Relaxed point defects in BaIn2Sb4 (Pnma)

Each is one defect in a periodic cell, named by the atoms that it adds and removes. Nearby atoms may have rearranged, and its site needn't be the most stable one. Unless it was free, the lattice is the bulk crystal's, which may come from another functional.

Sb in place of one In atom (Ba12In23Sb49, charge -2), relaxed in r2SCAN+rVV10:
84
Lattice="10.237 0 0 0 13.6101 0 0 0 19.6326" pbc="T T T"
Ba 2.56 1.115 0.843
Ba 2.501 5.712 0.965
Ba 2.504 10.164 0.96
Sb 6.167 1.116 1.426
Sb 6.173 5.646 1.394
Sb 6.17 10.183 1.395
Sb 0.006 3.376 1.925
Sb 10.203 7.922 1.945
Sb 10.235 12.468 1.926
In 8.697 1.113 2.693
In 8.685 5.631 2.693
In 8.684 10.208 2.688
Sb 4.863 3.381 2.806
Sb 4.894 7.907 2.799
Sb 4.86 12.441 2.799
Sb 3.042 1.106 4.397
Sb 3.024 5.656 4.427
Sb 3.019 10.178 4.417
In 1.283 3.375 4.504
In 1.252 7.92 4.523
In 1.271 12.458 4.511
In 6.367 3.399 5.308
In 6.398 7.915 5.311
In 6.387 12.443 5.288
Sb 8.12 1.119 5.415
Sb 8.156 5.646 5.432
Sb 8.153 10.187 5.429
Sb 10.005 3.352 6.985
Sb 9.989 7.884 7.021
Sb 10.008 12.439 7.013
In 3.632 1.106 7.144
In 3.594 5.644 7.165
In 3.608 10.187 7.152
Sb 5.145 3.386 7.899
Sb 5.145 7.917 7.896
Sb 5.172 12.444 7.879
Sb 1.095 1.121 8.391
Sb 1.052 5.634 8.409
Sb 1.062 10.191 8.403
Ba 7.752 1.12 8.906
Ba 7.71 5.636 8.968
Ba 7.711 10.177 8.987
Ba 2.494 7.986 10.733
Ba 2.599 12.493 10.674
Ba 2.511 3.416 10.761
Sb 9.186 3.376 11.235
Sb 9.188 7.887 11.189
Sb 5.159 1.155 11.276
Sb 9.19 12.494 11.288
Sb 5.069 5.703 11.74
Sb 5.115 10.182 11.718
In 6.584 3.365 12.378
In 6.56 12.56 12.395
In 6.681 7.932 12.479
Sb 0.237 5.792 12.581
Sb 0.202 1.18 12.66
Sb 0.393 10.461 12.784
Sb 2.269 12.565 14.146
Sb 2.045 7.936 14.229
Sb 2.271 3.31 14.278
In 3.836 5.709 14.341
In 3.848 10.184 14.311
Sb 4.283 1.249 14.493
In 8.842 1.143 15.117
In 8.939 5.556 15.066
In 8.906 10.311 15.054
Sb 7.045 3.382 15.17
Sb 7.277 7.939 15.215
Sb 7.058 12.51 15.172
Sb 5.406 5.798 16.776
Sb 5.359 10.132 16.821
In 1.575 12.501 16.868
In 1.54 3.433 16.98
In 1.47 7.976 16.961
Sb 5.15 1.204 17.23
Sb 10.188 10.282 17.646
Sb 10.223 1.137 17.651
Sb 10.196 5.677 17.705
Sb 4.025 7.927 18.236
Sb 4.014 3.574 18.349
Sb 3.99 12.288 18.34
Ba 7.641 3.393 18.665
Ba 7.711 7.951 18.725
Ba 7.591 12.494 18.67

Sb in place of one In atom (Ba12In23Sb49, charge -4), relaxed in r2SCAN+rVV10:
84
Lattice="10.237 0 0 0 13.6101 0 0 0 19.6326" pbc="T T T"
Ba 2.547 1.129 0.779
Ba 2.603 5.647 1.001
Ba 2.599 10.222 0.968
Sb 6.237 1.066 1.253
Sb 6.212 5.685 1.337
Sb 6.231 10.15 1.35
Sb 10.225 3.396 1.863
Sb 10.228 12.449 1.864
Sb 0.054 7.914 2.013
Sb 4.92 3.312 2.618
In 8.69 1.11 2.7
In 8.689 5.635 2.714
In 8.713 10.193 2.72
Sb 4.932 12.449 2.668
Sb 4.919 7.908 2.818
Sb 2.968 1.134 4.129
In 1.313 3.425 4.436
In 1.312 12.457 4.427
Sb 3.206 5.617 4.499
Sb 3.144 10.225 4.459
In 1.435 7.907 4.559
In 6.485 7.949 5.331
In 6.122 3.372 5.386
Sb 8.064 5.574 5.436
Sb 8.098 10.316 5.431
In 6.159 12.563 5.444
Sb 8.173 1.132 5.453
Sb 4.326 1.345 6.713
Sb 10.103 12.597 6.93
Sb 10.119 3.222 6.964
Sb 10.084 7.894 6.982
In 3.769 10.272 7.226
In 3.812 5.562 7.288
Sb 5.235 7.943 7.92
Sb 1.558 1.125 8.058
Sb 1.155 5.648 8.328
Sb 1.149 10.193 8.311
Sb 5.218 12.34 8.459
Sb 5.143 3.527 8.704
Ba 7.739 1.154 8.892
Ba 7.834 5.677 8.914
Ba 7.89 10.179 8.862
Ba 2.485 7.968 10.63
Ba 2.431 12.502 10.656
Ba 2.386 3.436 10.77
Sb 9.11 3.379 11.24
Sb 9.11 7.973 11.307
Sb 9.096 12.496 11.253
Sb 5.098 10.287 11.413
Sb 5.009 1.167 11.734
Sb 5.026 5.708 11.725
In 6.566 3.435 12.44
In 6.507 8.02 12.481
In 6.522 12.498 12.453
Sb 0.199 1.144 12.627
Sb 0.205 10.281 12.634
Sb 0.243 5.784 12.669
Sb 2.072 3.402 14.231
Sb 2.055 7.934 14.177
In 4.003 10.133 14.204
Sb 2.157 12.422 14.165
In 3.838 1.134 14.338
In 3.829 5.685 14.324
In 8.887 1.118 15.091
In 8.925 5.683 15.123
In 8.929 10.216 15.13
Sb 7.154 3.413 15.2
Sb 7.162 7.956 15.219
Sb 7.129 12.458 15.193
Sb 5.333 1.148 16.847
Sb 5.329 5.69 16.834
In 1.497 3.396 16.942
In 1.531 7.931 16.915
Sb 5.311 10.183 16.892
In 1.543 12.452 16.879
Sb 10.193 1.1 17.649
Sb 10.217 5.67 17.71
Sb 10.234 10.197 17.696
Sb 4.03 3.436 18.211
Sb 4.031 12.478 18.237
Sb 4.016 7.922 18.27
Ba 7.664 3.402 18.696
Ba 7.687 7.917 18.705
Ba 7.649 12.409 18.656

Sb in place of one In atom (Ba12In23Sb49, charge -1, atomic moments summing to 0.5 μB), relaxed in r2SCAN+rVV10:
84
Lattice="10.237 0 0 0 13.6101 0 0 0 19.6326" pbc="T T T"
Ba 2.54 1.13 0.876
Ba 2.503 5.71 0.966
Ba 2.507 10.177 0.956
Sb 6.173 1.126 1.428
Sb 6.173 5.65 1.397
Sb 6.175 10.183 1.399
Sb 0.002 3.391 1.918
Sb 10.208 7.931 1.936
Sb 10.232 12.475 1.919
In 8.704 1.126 2.691
In 8.687 5.646 2.692
In 8.691 10.211 2.687
Sb 4.873 3.388 2.818
Sb 4.897 7.912 2.812
Sb 4.882 12.455 2.806
Sb 3.044 1.117 4.407
Sb 3.034 5.664 4.437
Sb 3.027 10.188 4.423
In 1.282 3.389 4.498
In 1.263 7.929 4.514
In 1.274 12.467 4.501
In 6.364 3.411 5.324
In 6.395 7.93 5.318
In 6.387 12.458 5.298
Sb 8.124 1.133 5.411
Sb 8.148 5.659 5.432
Sb 8.15 10.198 5.423
Sb 10.006 3.368 6.986
Sb 9.983 7.901 7.003
Sb 10.004 12.443 6.998
In 3.639 1.124 7.149
In 3.609 5.658 7.175
In 3.617 10.203 7.158
Sb 5.153 3.399 7.925
Sb 5.152 7.933 7.909
Sb 5.174 12.466 7.893
Sb 1.092 1.121 8.379
Sb 1.053 5.648 8.398
Sb 1.061 10.189 8.392
Ba 7.761 1.139 8.897
Ba 7.704 5.656 8.971
Ba 7.713 10.196 8.966
Ba 2.509 3.404 10.736
Ba 2.521 7.954 10.708
Ba 2.553 12.481 10.683
Sb 5.149 1.144 11.287
Sb 9.19 3.394 11.261
Sb 9.203 7.929 11.258
Sb 9.188 12.498 11.274
Sb 5.083 5.686 11.726
Sb 5.103 10.191 11.701
In 6.585 3.356 12.386
In 6.572 12.544 12.389
In 6.647 7.939 12.478
Sb 0.22 5.738 12.623
Sb 0.223 1.163 12.672
Sb 0.3 10.349 12.698
Sb 2.085 7.936 14.218
Sb 2.254 12.564 14.172
Sb 2.26 3.285 14.254
In 3.85 5.684 14.328
In 3.865 10.185 14.307
Sb 4.23 1.165 14.39
In 8.863 1.136 15.125
In 8.898 5.584 15.09
In 8.897 10.287 15.077
Sb 7.055 3.369 15.176
Sb 7.218 7.944 15.219
Sb 7.066 12.511 15.173
Sb 5.369 5.757 16.813
Sb 5.353 10.163 16.829
In 1.48 7.964 16.942
In 1.56 12.504 16.892
In 1.553 3.397 16.969
Sb 5.2 1.175 17.176
Sb 10.202 10.264 17.646
Sb 10.217 1.13 17.669
Sb 10.207 5.654 17.669
Sb 4.019 7.94 18.236
Sb 3.99 12.355 18.331
Sb 4.018 3.534 18.353
Ba 7.659 3.384 18.691
Ba 7.714 7.94 18.731
Ba 7.631 12.488 18.704

In in place of one Sb atom (Ba24In49Sb95, charge -2), relaxed in r2SCAN+rVV10:
168
Lattice="10.237 -13.6101 0 10.237 13.6101 0 0 0 19.6326" pbc="T T T"
Ba 2.567 -3.405 0.848
Ba 2.541 1.135 0.85
Ba 12.803 -7.938 0.851
Ba 12.8 -3.409 0.865
Ba 12.801 1.133 0.867
Ba 12.799 5.676 0.865
Sb 6.185 -7.947 1.391
Sb 6.188 -3.402 1.399
Sb 16.428 -3.393 1.392
Sb 6.181 1.139 1.394
Sb 16.425 1.139 1.392
Sb 6.183 5.672 1.398
Sb 10.244 -10.204 1.917
Sb 10.245 -5.673 1.91
Sb 10.246 -1.135 1.912
Sb 10.249 3.4 1.913
Sb 10.248 7.935 1.909
Sb 10.245 12.472 1.916
In 8.707 -7.94 2.671
In 8.712 -3.405 2.672
In 8.707 1.133 2.671
In 18.948 1.133 2.673
In 8.71 5.668 2.67
In 8.712 10.204 2.672
Sb 4.885 -5.669 2.788
Sb 15.122 -5.669 2.791
Sb 4.875 -1.126 2.791
Sb 15.123 -1.13 2.788
Sb 4.875 3.399 2.796
Sb 15.121 3.402 2.792
Sb 13.261 -7.94 4.381
Sb 3.024 -3.4 4.38
Sb 13.262 -3.401 4.39
Sb 3.015 1.134 4.382
Sb 13.257 1.134 4.39
Sb 13.261 5.669 4.391
In 11.495 -10.205 4.501
In 11.505 -5.672 4.497
In 1.257 -1.137 4.502
In 11.502 -1.136 4.5
In 11.503 3.403 4.502
In 11.506 7.94 4.496
In 6.379 -5.667 5.298
In 6.377 -1.128 5.295
In 16.625 -1.133 5.296
In 6.379 3.403 5.295
In 16.623 3.404 5.297
In 6.383 7.939 5.298
Sb 8.137 -7.93 5.404
Sb 8.133 -3.392 5.405
Sb 8.138 1.139 5.406
Sb 18.377 1.138 5.411
Sb 8.138 5.667 5.404
Sb 8.14 10.204 5.405
Sb 9.987 -10.205 6.996
Sb 10.003 -5.672 6.999
Sb 9.998 -1.139 7.004
Sb 9.997 3.401 7.003
Sb 10.004 7.937 6.998
Sb 9.995 12.474 7.005
In 13.817 -7.939 7.12
In 3.586 -3.399 7.118
In 13.829 -3.397 7.129
In 3.579 1.138 7.119
In 13.824 1.135 7.126
In 13.825 5.669 7.13
Sb 5.116 -5.664 7.883
Sb 15.353 -5.677 7.882
Sb 5.118 -1.127 7.881
Sb 15.368 -1.128 7.882
Sb 5.119 3.402 7.877
Sb 15.365 3.4 7.881
Sb 11.296 -7.934 8.395
Sb 11.304 -3.403 8.402
Sb 1.052 1.141 8.389
Sb 11.298 1.133 8.402
Sb 11.3 5.671 8.403
Sb 11.304 10.201 8.393
Ba 7.666 -7.914 8.928
Ba 7.665 -3.393 8.922
Ba 7.672 1.138 8.932
Ba 7.667 5.662 8.923
Ba 7.67 10.186 8.926
Ba 17.923 1.136 8.977
Ba 12.798 -5.682 10.724
Ba 2.551 -1.119 10.703
Ba 12.813 -1.137 10.709
Ba 2.56 3.389 10.706
Ba 12.813 3.407 10.709
Ba 12.799 7.955 10.724
Sb 9.163 -10.142 11.148
Sb 19.4 -1.197 11.15
Sb 9.176 -5.63 11.206
Sb 9.189 -1.134 11.215
Sb 9.186 3.404 11.22
Sb 9.175 7.907 11.205
Sb 5.111 -3.393 11.744
Sb 15.352 -3.397 11.737
Sb 5.122 1.133 11.735
Sb 15.363 1.135 11.739
Sb 5.111 5.667 11.74
Sb 15.352 5.672 11.732
In 10.646 -12.473 12.501
In 6.648 -5.667 12.481
In 6.659 -1.131 12.489
In 16.93 -1.133 12.485
In 6.654 3.401 12.489
In 16.929 3.404 12.482
In 6.649 7.939 12.482
Sb 10.441 -7.965 12.562
Sb 10.491 -3.399 12.62
Sb 10.495 1.137 12.616
Sb 10.487 5.679 12.616
Sb 10.442 10.243 12.564
Sb 12.324 -10.188 14.213
Sb 12.353 -5.654 14.221
Sb 2.086 -1.154 14.212
Sb 12.352 -1.124 14.218
Sb 12.348 3.391 14.217
Sb 12.353 7.92 14.221
In 14.083 -7.953 14.34
In 3.846 -3.387 14.341
In 14.102 -3.4 14.322
In 3.818 1.135 14.313
In 14.112 1.136 14.324
In 14.102 5.668 14.319
In 19.389 1.138 14.989
In 8.983 -7.954 15.099
In 8.982 -3.402 15.116
In 8.977 1.139 15.112
In 8.982 5.681 15.117
In 8.982 10.231 15.098
Sb 7.231 -5.672 15.215
Sb 7.229 -1.133 15.222
Sb 17.465 -1.11 15.235
Sb 7.229 3.41 15.221
Sb 17.463 3.389 15.232
Sb 7.228 7.95 15.215
Sb 5.369 -3.434 16.837
Sb 15.664 -3.33 16.777
Sb 5.367 1.135 16.815
Sb 15.628 1.137 16.817
Sb 15.662 5.596 16.775
Sb 5.367 5.701 16.839
In 11.776 3.407 16.949
In 11.772 -10.214 16.952
In 11.795 -5.658 16.952
In 1.537 -1.121 16.952
In 11.781 -1.129 16.95
In 11.797 7.937 16.953
Sb 10.243 -12.474 17.739
Sb 10.243 -7.925 17.697
Sb 10.239 -3.397 17.705
Sb 10.236 1.137 17.706
Sb 10.238 5.677 17.708
Sb 10.243 10.201 17.694
Sb 14.318 -5.653 18.222
Sb 4.077 -1.136 18.214
Sb 14.315 -1.126 18.215
Sb 4.074 3.403 18.214
Sb 14.309 3.396 18.213
Sb 14.32 7.923 18.223
Ba 7.722 -10.222 18.709
Ba 7.675 -5.675 18.717
Ba 7.675 -1.137 18.723
Ba 17.959 -1.116 18.711
Ba 7.676 3.411 18.722
Ba 7.674 7.949 18.717

One Ba vacancy (Ba23In48Sb96, charge -2), relaxed in r2SCAN+rVV10:
167
Lattice="10.237 -13.6101 0 10.237 13.6101 0 0 0 19.6326" pbc="T T T"
Ba 12.79 -8.041 0.896
Ba 12.789 -3.434 0.896
Ba 2.554 -3.304 0.896
Ba 12.786 1.133 0.894
Ba 12.788 5.697 0.897
Sb 6.177 -7.932 1.42
Sb 6.189 -3.385 1.428
Sb 16.421 -3.409 1.421
Sb 6.141 1.134 1.392
Sb 16.394 1.138 1.409
Sb 6.184 5.655 1.427
Sb 10.269 -10.278 1.862
Sb 10.24 -5.711 1.917
Sb 10.245 -1.138 1.921
Sb 10.244 3.399 1.924
Sb 10.241 7.97 1.919
Sb 10.271 12.538 1.868
In 8.669 1.13 2.649
In 8.736 -8.033 2.653
In 8.724 -3.425 2.673
In 18.932 1.13 2.665
In 8.721 5.685 2.671
In 8.74 10.291 2.658
Sb 15.114 -5.697 2.799
Sb 4.879 -5.64 2.802
Sb 4.844 -1.065 2.809
Sb 15.107 -1.143 2.802
Sb 4.844 3.335 2.809
Sb 15.1 3.416 2.804
Sb 3.033 1.132 4.333
Sb 13.254 -7.95 4.411
Sb 3.019 -3.397 4.409
Sb 13.244 -3.412 4.409
Sb 13.249 1.132 4.41
Sb 13.244 5.675 4.411
In 11.496 -10.229 4.451
In 11.494 -5.692 4.502
In 1.261 -1.118 4.457
In 11.497 -1.138 4.507
In 11.497 3.401 4.508
In 11.495 7.955 4.504
In 6.38 -5.664 5.301
In 6.371 -1.126 5.287
In 16.614 -1.143 5.307
In 6.371 3.397 5.285
In 16.614 3.412 5.305
In 6.376 7.931 5.301
Sb 8.138 -7.929 5.392
Sb 8.144 -3.394 5.411
Sb 8.155 1.137 5.404
Sb 18.359 1.136 5.403
Sb 8.144 5.668 5.41
Sb 8.133 10.197 5.397
Sb 10.001 -10.218 6.979
Sb 9.99 -5.673 7.006
Sb 9.986 -1.136 7.006
Sb 9.982 3.394 7.002
Sb 9.989 7.93 7.007
Sb 10.005 12.472 6.983
In 13.824 -7.949 7.143
In 3.592 -3.394 7.141
In 13.823 -3.405 7.14
In 3.579 1.133 7.067
In 13.819 1.135 7.142
In 13.819 5.673 7.142
Sb 5.123 -5.67 7.897
Sb 15.358 -5.674 7.898
Sb 5.123 -1.125 7.894
Sb 15.356 -1.133 7.901
Sb 5.121 3.391 7.889
Sb 15.357 3.403 7.898
Sb 11.289 -7.954 8.401
Sb 11.294 -3.406 8.408
Sb 1.067 1.13 8.39
Sb 11.289 1.134 8.412
Sb 11.289 5.668 8.412
Sb 11.298 10.213 8.4
Ba 7.678 -7.941 8.908
Ba 7.665 -3.4 8.921
Ba 7.665 1.135 8.913
Ba 17.928 1.135 8.912
Ba 7.663 5.668 8.922
Ba 7.68 10.208 8.909
Ba 12.793 -5.679 10.698
Ba 2.56 -1.129 10.705
Ba 12.794 -1.14 10.704
Ba 2.559 3.395 10.707
Ba 12.794 3.406 10.705
Ba 12.794 7.948 10.698
Sb 9.166 -10.204 11.222
Sb 9.175 -5.672 11.221
Sb 9.179 -1.134 11.224
Sb 19.41 -1.13 11.219
Sb 9.172 3.406 11.228
Sb 9.176 7.949 11.221
Sb 15.34 -3.41 11.73
Sb 5.112 1.133 11.743
Sb 15.343 1.132 11.729
Sb 5.106 5.672 11.746
Sb 15.342 5.68 11.728
Sb 5.107 -3.402 11.751
In 6.65 -5.672 12.499
In 6.65 -1.136 12.493
In 16.879 -1.141 12.485
In 6.644 3.404 12.496
In 16.874 3.407 12.488
In 6.65 7.941 12.497
Sb 10.466 -12.469 12.63
Sb 10.479 -7.944 12.622
Sb 10.479 -3.409 12.627
Sb 10.476 1.139 12.626
Sb 10.477 5.686 12.623
Sb 10.484 10.225 12.623
Sb 12.316 -10.21 14.239
Sb 12.337 -5.681 14.222
Sb 2.081 -1.131 14.24
Sb 12.335 -1.138 14.222
Sb 12.335 3.406 14.22
Sb 12.338 7.949 14.224
In 14.093 -7.956 14.346
In 3.857 -3.384 14.349
In 14.091 -3.41 14.324
In 3.842 1.136 14.33
In 14.091 1.135 14.322
In 14.092 5.68 14.324
In 8.967 -7.944 15.121
In 8.963 -3.414 15.125
In 8.96 1.137 15.125
In 19.197 1.138 15.137
In 8.964 5.688 15.125
In 8.97 10.219 15.119
Sb 7.216 -5.688 15.232
Sb 7.224 -1.144 15.227
Sb 17.433 -1.132 15.219
Sb 7.224 3.418 15.229
Sb 17.431 3.406 15.221
Sb 7.218 7.964 15.229
Sb 15.589 -3.425 16.828
Sb 5.355 1.134 16.83
Sb 15.587 1.133 16.829
Sb 15.587 5.691 16.832
Sb 5.305 -3.307 16.878
Sb 5.306 5.579 16.875
In 11.767 -10.232 16.993
In 11.763 -5.675 16.961
In 1.531 -1.097 16.994
In 11.767 -1.131 16.959
In 11.762 3.406 16.956
In 11.764 7.952 16.961
Sb 10.193 -12.47 17.699
Sb 10.225 -7.941 17.708
Sb 10.229 -3.399 17.708
Sb 10.228 1.136 17.709
Sb 10.229 5.677 17.71
Sb 10.228 10.219 17.706
Sb 14.282 -5.706 18.239
Sb 14.291 -1.143 18.233
Sb 14.285 3.408 18.23
Sb 14.283 7.976 18.24
Sb 4.044 -1.049 18.292
Sb 4.045 3.321 18.288
Ba 7.66 -5.651 18.75
Ba 7.662 7.927 18.748
Ba 7.681 -10.198 18.752
Ba 7.682 -1.127 18.761
Ba 17.918 -1.138 18.752
Ba 7.68 3.4 18.762
